Relaxed structures from a DFT study of the aqueous cleavage of the Si-H bond of Si(GeH3)2F-H (a cluster model of SiGe) by HF2⁻; 3 further explicit waters

They can include metastable forms and fragments. Learned potentials proposed many of the starting structures.

The reactants' complex (3 F, 2 Ge, 14 H, 3 O and 1 Si atoms, charge -1, singlet), relaxed in B3LYP-D4 in a continuum of water:
23
pbc="F F F"
F 3.145 -0.122 -2.126
Si 1.602 -0.078 -1.478
Ge 1.095 2.257 -1.433
Ge 1.904 -1.118 0.654
H 0.857 -0.874 -2.477
F -0.771 -0.103 -0.658
F -2.261 0.164 -2.477
O -1.451 1.48 1.379
O -2.061 -0.799 2.919
O -1.629 -2.327 0.571
H -0.207 2.585 -2.191
H 0.939 2.747 0.021
H 2.239 3.073 -2.079
H 1.42 -2.584 0.65
H 3.407 -1.128 1.018
H 1.152 -0.366 1.767
H -1.623 0.058 -1.71
H -0.668 2.007 1.597
H -1.172 0.935 0.603
H -1.841 0.064 2.506
H -1.936 -1.431 2.177
H -1.285 -1.541 0.083
H -0.854 -2.898 0.683

The products' complex (3 F, 2 Ge, 14 H, 3 O and 1 Si atoms, charge -1, singlet), relaxed in B3LYP-D4 in a continuum of water:
23
pbc="F F F"
F -1.791 1.659 1.605
Si -0.323 0.909 1.427
Ge 0.999 1.586 -0.461
Ge 0.14 -0.95 2.87
H 3.406 0.43 2.03
F -1.172 -0.277 0.335
F 0.406 2.057 2.488
O -0.382 -0.664 -3.446
O -0.002 -2.329 -1.178
O -2.459 0.411 -1.965
H 0.112 2.142 -1.602
H 1.776 0.394 -1.064
H 2.042 2.679 -0.13
H 0.907 -2.063 2.118
H -1.173 -1.6 3.376
H 0.977 -0.592 4.12
H -2.082 0.18 -1.088
H -0.063 -1.838 -2.026
H 0.33 -0.008 -3.383
H 3.137 -0.084 1.536
H -0.367 -1.695 -0.533
H -1.149 -0.236 -2.995
H -3.271 -0.113 -2.034

An intermediate (3 F, 2 Ge, 14 H, 3 O and 1 Si atoms, charge -1, singlet), relaxed in B3LYP-D4 in a continuum of water:
23
pbc="F F F"
F -3.656 1.333 0.482
Si -2.265 0.369 0.053
Ge -2.173 1.163 -2.207
Ge -0.841 1.399 1.687
H -2.967 -0.899 0.375
F -0.774 -0.743 -0.398
F 4.534 -2.62 -0.117
O 2.907 -0.967 0.58
O 1.525 0.129 -1.498
O 0.587 -2.053 1.531
H -0.953 2.093 -2.419
H -3.421 1.978 -2.629
H -2.015 0.015 -3.233
H -0.587 0.473 2.905
H -1.422 2.717 2.256
H 0.555 1.734 1.111
H 3.841 -1.933 0.166
H 2.506 -0.506 -0.202
H 2.126 -1.398 1.016
H 1.497 1.098 -1.506
H 0.645 -0.143 -1.147
H 0.029 -1.626 0.84
H 0.324 -1.613 2.354

An intermediate (3 F, 2 Ge, 14 H, 3 O and 1 Si atoms, charge -1, singlet), relaxed in B3LYP-D4 in a continuum of water:
23
pbc="F F F"
F 1.726 -0.621 0.159
Si 0.706 0.813 -0.031
Ge 1.431 1.691 2.176
Ge -0.852 2.726 -0.342
H 1.823 1.53 -0.77
F -0.583 -0.123 0.746
F 0.147 0.102 -1.597
O 1.183 -3.163 -0.36
O -2.468 -1.834 -0.021
O -0.698 -2.259 -1.814
H 2.124 3.095 2.104
H 2.484 0.851 2.986
H 0.32 1.932 3.256
H -1.572 2.872 -1.73
H -2.055 2.858 0.656
H -0.153 4.123 -0.194
H 0.043 -2.755 -1.29
H 1.929 -3.57 -0.827
H 1.484 -2.254 -0.111
H -1.893 -1.121 0.347
H -3.269 -1.388 -0.338
H -1.499 -2.202 -1.172
H -0.358 -1.302 -1.832
